Relaxed structures: P6/mmm BaAg5(10-10) on Fm-3m Cu(111)

3 cells of BaAg5(10-10) on 15 of Cu(111), with [1-213] along [01-1]; the film is strained by +3.4% and +0.9% in the plane and −2.1% along its normal. The learned potential PET-MAD placed the film on the substrate, for up to three pairs of terminations. DFT then relaxed up to 6 Å on each side of the interface, with the rest of the substrate held and the rest of the film rigid, and the same atoms of each slab alone.

The interface (45 Ag, 9 Ba and 90 Cu atoms), relaxed in r2SCAN+rVV10:
144
Lattice="-3.7859 -6.5574 0 8.8338 -6.5574 0 0 0 38.4" pbc="T T F"
Cu 2.525 -10.205 6.708
Cu 5.048 -10.205 6.708
Cu -1.261 -8.019 6.708
Cu 1.262 -8.019 6.708
Cu 3.787 -8.019 6.708
Cu 6.31 -8.019 6.708
Cu -2.523 -5.834 6.708
Cu 0.001 -5.834 6.708
Cu 2.525 -5.834 6.708
Cu 5.048 -5.834 6.708
Cu 7.572 -5.834 6.708
Cu -1.261 -3.648 6.708
Cu 1.262 -3.648 6.708
Cu 3.787 -3.648 6.708
Cu 0.001 -1.462 6.708
Cu 5.048 -11.663 8.735
Cu 1.262 -9.477 8.735
Cu 3.786 -9.477 8.735
Cu 6.31 -9.477 8.735
Cu -2.524 -7.291 8.735
Cu 0 -7.291 8.735
Cu 2.524 -7.291 8.735
Cu 5.048 -7.291 8.735
Cu 7.572 -7.291 8.735
Cu -1.262 -5.106 8.735
Cu 1.262 -5.106 8.735
Cu 3.786 -5.106 8.735
Cu 6.31 -5.106 8.735
Cu 0 -2.92 8.735
Cu 2.524 -2.92 8.735
Cu 3.791 -10.927 10.768
Cu 0.005 -8.741 10.768
Cu 2.529 -8.741 10.768
Cu 5.053 -8.741 10.768
Cu -3.781 -6.555 10.768
Cu -1.257 -6.555 10.768
Cu 1.267 -6.555 10.768
Cu 3.791 -6.555 10.768
Cu 6.315 -6.555 10.768
Cu -2.519 -4.369 10.768
Cu 0.005 -4.369 10.768
Cu 2.529 -4.369 10.768
Cu 5.053 -4.369 10.768
Cu -1.257 -2.184 10.768
Cu 1.267 -2.184 10.768
Cu 2.535 -10.203 12.816
Cu 5.065 -10.198 12.801
Cu -1.255 -8.011 12.806
Cu 1.265 -8.025 12.823
Cu 3.793 -8.016 12.804
Cu 6.326 -8.017 12.816
Cu -2.508 -5.835 12.811
Cu 0.011 -5.833 12.82
Cu 2.534 -5.831 12.806
Cu 5.058 -5.837 12.803
Cu 7.579 -5.838 12.812
Cu -1.249 -3.656 12.825
Cu 1.267 -3.646 12.81
Cu 3.803 -3.646 12.808
Cu 0.01 -1.462 12.825
Cu 5.054 -11.638 14.813
Cu 3.798 -9.457 14.837
Cu 2.508 -7.279 14.846
Cu 5.04 -7.277 14.841
Cu 1.261 -5.096 14.848
Cu 3.799 -5.089 14.847
Cu 6.281 -5.103 14.848
Cu 2.536 -2.892 14.807
Cu 1.265 -9.483 14.893
Cu 6.328 -9.451 14.866
Cu -2.524 -7.27 14.879
Cu -0.023 -7.275 14.874
Cu 7.566 -7.285 14.887
Cu -1.269 -5.113 14.888
Cu -0.015 -2.912 14.876
Cu 3.737 -10.968 16.785
Cu 2.553 -4.291 16.796
Cu 1.302 -2.233 16.831
Cu 5.013 -13.021 16.855
Cu 6.302 -10.855 16.883
Cu 0.032 -8.71 16.911
Cu 2.56 -8.742 16.876
Cu 5.099 -8.679 16.88
Cu 1.2 -6.578 16.889
Cu 6.261 -6.551 16.905
Cu 3.753 -6.52 16.859
Cu -0.012 -4.406 16.892
Cu -1.313 -6.543 17.075
Cu 5.04 -4.352 17.111
Cu -1.219 -2.161 17.06
Ag 4.028 -9.759 18.916
Ag 2.34 -5.56 18.913
Ag 0.629 -1.113 18.937
Ag 4.643 -7.07 19.239
Ag 7.299 -5.943 19.248
Ag 1.708 -8.25 19.258
Ag 2.827 -2.814 19.255
Ag -2.614 -4.943 19.37
Ag 0.137 -3.84 19.394
Ag 6.773 -8.741 19.756
Ag -0.425 -6.591 19.763
Ag 5.065 -4.382 19.947
Ag 0.411 -8.756 21.763
Ag 5.932 -6.572 21.758
Ag -1.249 -4.388 21.799
Ba 4.019 -9.827 21.911
Ba 2.322 -5.483 21.911
Ba 0.647 -1.099 21.924
Ag 6.749 -8.758 23.472
Ag -0.402 -6.572 23.472
Ag 5.066 -4.386 23.472
Ag 1.802 -8.211 24.307
Ag 4.539 -7.114 24.316
Ag 7.271 -6.025 24.307
Ag -2.612 -4.928 24.316
Ag 0.12 -3.839 24.307
Ag 2.857 -2.743 24.316
Ag 4.015 -9.852 25.151
Ag 2.332 -5.48 25.151
Ag 0.649 -1.108 25.151
Ag 4.852 -12.038 26.779
Ba 6.747 -8.757 26.78
Ag 3.17 -7.667 26.779
Ba -0.404 -6.571 26.78
Ba 5.064 -4.385 26.78
Ag 1.487 -3.295 26.779
Ag 4.01 -9.85 28.43
Ag 2.327 -5.478 28.43
Ag 0.645 -1.107 28.43
Ag 1.826 -8.2 29.243
Ag 4.52 -7.124 29.237
Ag 7.294 -6.014 29.243
Ag -2.632 -4.939 29.237
Ag 0.143 -3.828 29.243
Ag 2.837 -2.753 29.237
Ag 6.755 -8.752 30.023
Ag -0.396 -6.566 30.023
Ag 5.072 -4.38 30.023
Ag 0.429 -8.757 31.614
Ag 5.898 -6.571 31.614
Ag -1.253 -4.386 31.614
Ba 4.017 -9.845 31.766
Ba 2.334 -5.474 31.766
Ba 0.652 -1.102 31.766

The strained slab of P6/mmm BaAg5(10-10) alone (45 Ag and 9 Ba atoms), relaxed in r2SCAN+rVV10:
54
Lattice="-3.7859 -6.5574 0 8.8338 -6.5574 0 0 0 26.88" pbc="T T F"
Ag 4.019 -9.849 6.928
Ag 2.333 -5.478 6.931
Ag 0.646 -1.109 6.93
Ag 1.854 -8.194 7.638
Ag 4.495 -7.135 7.638
Ag 7.321 -6.005 7.638
Ag -2.655 -4.952 7.639
Ag 0.17 -3.823 7.639
Ag 2.812 -2.763 7.639
Ag 6.749 -8.758 8.213
Ag -0.4 -6.573 8.221
Ag 5.066 -4.387 8.217
Ba 4.018 -9.851 10.035
Ag 0.441 -8.76 10.014
Ag 5.909 -6.574 10.013
Ba 2.336 -5.481 10.037
Ag -1.243 -4.388 10.014
Ba 0.652 -1.11 10.037
Ag 6.754 -8.759 11.653
Ag -0.398 -6.573 11.653
Ag 5.071 -4.387 11.653
Ag 1.807 -8.212 12.488
Ag 4.544 -7.115 12.497
Ag 7.276 -6.026 12.488
Ag -2.607 -4.929 12.497
Ag 0.125 -3.84 12.488
Ag 2.862 -2.743 12.497
Ag 4.02 -9.852 13.331
Ag 2.337 -5.481 13.331
Ag 0.654 -1.109 13.331
Ag 4.857 -12.039 14.959
Ba 6.752 -8.757 14.961
Ag 3.175 -7.667 14.959
Ba -0.399 -6.572 14.961
Ba 5.069 -4.386 14.961
Ag 1.492 -3.296 14.959
Ag 4.015 -9.851 16.611
Ag 2.332 -5.479 16.611
Ag 0.65 -1.107 16.611
Ag 1.831 -8.201 17.424
Ag 4.525 -7.125 17.418
Ag 7.299 -6.015 17.424
Ag -2.627 -4.939 17.418
Ag 0.148 -3.829 17.424
Ag 2.842 -2.754 17.418
Ag 6.76 -8.753 18.203
Ag -0.391 -6.567 18.203
Ag 5.077 -4.381 18.203
Ag 0.434 -8.758 19.795
Ag 5.903 -6.572 19.795
Ag -1.248 -4.386 19.795
Ba 4.022 -9.846 19.947
Ba 2.339 -5.475 19.947
Ba 0.657 -1.103 19.947

The interface (45 Ag, 9 Ba and 90 Cu atoms), relaxed in r2SCAN+rVV10:
144
Lattice="-3.7859 -6.5574 0 8.8338 -6.5574 0 0 0 40.32" pbc="T T F"
Cu 2.525 -10.205 7.373
Cu 5.048 -10.205 7.373
Cu -1.261 -8.019 7.373
Cu 1.262 -8.019 7.373
Cu 3.787 -8.019 7.373
Cu 6.31 -8.019 7.373
Cu -2.523 -5.834 7.373
Cu 0.001 -5.834 7.373
Cu 2.525 -5.834 7.373
Cu 5.048 -5.834 7.373
Cu 7.572 -5.834 7.373
Cu -1.261 -3.648 7.373
Cu 1.262 -3.648 7.373
Cu 3.787 -3.648 7.373
Cu 0.001 -1.462 7.373
Cu 5.048 -11.663 9.401
Cu 1.262 -9.477 9.401
Cu 3.786 -9.477 9.401
Cu 6.31 -9.477 9.401
Cu -2.524 -7.291 9.401
Cu 0 -7.291 9.401
Cu 2.524 -7.291 9.401
Cu 5.048 -7.291 9.401
Cu 7.572 -7.291 9.401
Cu -1.262 -5.106 9.401
Cu 1.262 -5.106 9.401
Cu 3.786 -5.106 9.401
Cu 6.31 -5.106 9.401
Cu 0 -2.92 9.401
Cu 2.524 -2.92 9.401
Cu 3.791 -10.927 11.434
Cu 0.005 -8.741 11.434
Cu 2.529 -8.741 11.434
Cu 5.053 -8.741 11.434
Cu -3.781 -6.555 11.434
Cu -1.257 -6.555 11.434
Cu 1.267 -6.555 11.434
Cu 3.791 -6.555 11.434
Cu 6.315 -6.555 11.434
Cu -2.519 -4.369 11.434
Cu 0.005 -4.369 11.434
Cu 2.529 -4.369 11.434
Cu 5.053 -4.369 11.434
Cu -1.257 -2.184 11.434
Cu 1.267 -2.184 11.434
Cu 2.536 -10.207 13.487
Cu 5.057 -10.196 13.467
Cu -1.244 -8.021 13.472
Cu 1.278 -8.016 13.495
Cu 3.793 -8.009 13.487
Cu 6.309 -8.022 13.478
Cu -2.514 -5.831 13.467
Cu 0.005 -5.836 13.487
Cu 2.528 -5.823 13.479
Cu 5.064 -5.842 13.49
Cu 7.581 -5.832 13.485
Cu -1.249 -3.653 13.495
Cu 1.267 -3.644 13.488
Cu 3.795 -3.648 13.465
Cu 0.007 -1.461 13.483
Cu 5.045 -11.614 15.489
Cu 1.229 -9.479 15.523
Cu 3.795 -9.458 15.514
Cu 6.313 -9.467 15.535
Cu -2.497 -7.285 15.489
Cu 7.519 -7.293 15.517
Cu 2.518 -7.224 15.536
Cu 1.217 -5.099 15.533
Cu 3.808 -5.099 15.503
Cu 2.521 -2.892 15.512
Cu 0.003 -7.282 15.563
Cu 5.032 -7.277 15.58
Cu -1.291 -5.108 15.559
Cu 6.307 -5.093 15.558
Cu -0.011 -2.892 15.551
Cu 5.042 -13.096 17.364
Cu 2.502 -8.706 17.419
Cu 2.529 -4.371 17.431
Cu 3.774 -10.911 17.59
Cu 6.274 -10.918 17.641
Cu 5.081 -8.733 17.612
Cu 7.576 -8.714 17.648
Cu -0.058 -4.341 17.579
Cu 5.041 -4.332 17.647
Cu 1.264 -2.157 17.593
Cu -0.016 -8.747 17.658
Cu 1.232 -6.56 17.684
Cu -1.277 -6.544 17.672
Cu 3.78 -6.511 17.684
Cu 6.295 -6.527 17.681
Ag 6.836 -9.792 19.955
Ag -0.274 -7.526 19.967
Ag 5.159 -5.56 19.959
Ba 3.232 -8.754 20.187
Ba 8.751 -6.538 20.169
Ba 1.64 -4.318 20.189
Ag -1.129 -5.412 21.748
Ag 6.001 -7.651 21.754
Ag 4.332 -3.257 21.774
Ag 5.497 -10.36 22.52
Ag -1.638 -8.149 22.521
Ag 1.059 -7.076 22.523
Ag 3.816 -5.989 22.522
Ag 6.517 -4.919 22.52
Ag -0.623 -2.707 22.52
Ag 3.282 -8.724 23.401
Ag 8.75 -6.532 23.394
Ag 1.596 -4.341 23.404
Ag 4.12 -10.905 25.001
Ba 6.015 -7.623 25.002
Ag 2.438 -6.533 25.001
Ba -1.136 -5.437 25.002
Ba 4.332 -3.251 25.002
Ag 0.755 -2.162 25.001
Ag 3.282 -8.717 26.631
Ag 8.751 -6.532 26.631
Ag 1.6 -4.346 26.631
Ag 5.487 -10.356 27.466
Ag 1.073 -7.074 27.475
Ag 3.805 -5.984 27.466
Ag 6.542 -4.888 27.475
Ag -0.609 -2.702 27.475
Ag 2.122 -1.613 27.466
Ag 6.017 -7.625 28.31
Ag -1.134 -5.439 28.31
Ag 4.334 -3.254 28.31
Ag 6.857 -9.81 29.931
Ba 3.279 -8.716 29.902
Ag -0.294 -7.624 29.931
Ba 8.748 -6.53 29.902
Ag 5.175 -5.438 29.931
Ba 1.597 -4.344 29.902
Ag 6.014 -7.621 31.743
Ag -1.137 -5.435 31.743
Ag 4.331 -3.249 31.743
Ag 2.799 -11.423 32.314
Ag 5.441 -10.376 32.314
Ag 1.117 -7.052 32.314
Ag 3.758 -6.005 32.314
Ag -0.566 -2.68 32.314
Ag 2.076 -1.633 32.314
Ag 3.28 -8.713 33.025
Ag 8.749 -6.527 33.025
Ag 1.598 -4.341 33.025

The strained slab of P6/mmm BaAg5(10-10) alone (45 Ag and 9 Ba atoms), relaxed in r2SCAN+rVV10:
54
Lattice="-3.7859 -6.5574 0 8.8338 -6.5574 0 0 0 26.88" pbc="T T F"
Ba 3.288 -8.717 6.889
Ba 8.756 -6.532 6.889
Ba 1.605 -4.346 6.889
Ag 6.86 -9.813 7.102
Ag -0.291 -7.627 7.102
Ag 5.177 -5.441 7.102
Ag 6.023 -7.626 8.681
Ag -1.129 -5.44 8.681
Ag 4.34 -3.254 8.681
Ag 2.797 -11.43 9.434
Ag 5.46 -10.381 9.437
Ag 1.115 -7.058 9.434
Ag 3.777 -6.01 9.437
Ag -0.568 -2.687 9.434
Ag 2.095 -1.638 9.437
Ag 3.287 -8.72 10.231
Ag 8.755 -6.535 10.231
Ag 1.604 -4.349 10.231
Ag 4.127 -10.908 11.926
Ba 6.021 -7.626 11.927
Ag 2.444 -6.537 11.926
Ba -1.13 -5.441 11.927
Ba 4.338 -3.255 11.927
Ag 0.762 -2.165 11.926
Ag 3.289 -8.721 13.556
Ag 8.757 -6.535 13.556
Ag 1.606 -4.349 13.556
Ag 5.494 -10.36 14.391
Ag 1.08 -7.077 14.4
Ag 3.811 -5.988 14.391
Ag 6.548 -4.891 14.4
Ag -0.603 -2.705 14.4
Ag 2.128 -1.616 14.391
Ag 6.023 -7.629 15.235
Ag -1.128 -5.443 15.235
Ag 4.341 -3.257 15.235
Ba 3.286 -8.719 16.826
Ba 8.754 -6.533 16.826
Ba 1.603 -4.347 16.826
Ag 6.864 -9.813 16.856
Ag -0.288 -7.627 16.856
Ag 5.181 -5.442 16.856
Ag 6.02 -7.624 18.668
Ag -1.131 -5.438 18.668
Ag 4.338 -3.252 18.668
Ag 2.806 -11.427 19.239
Ag 5.448 -10.38 19.238
Ag 1.123 -7.055 19.239
Ag 3.765 -6.008 19.238
Ag -0.559 -2.683 19.239
Ag 2.082 -1.636 19.238
Ag 3.287 -8.716 19.95
Ag 8.755 -6.531 19.95
Ag 1.604 -4.345 19.95
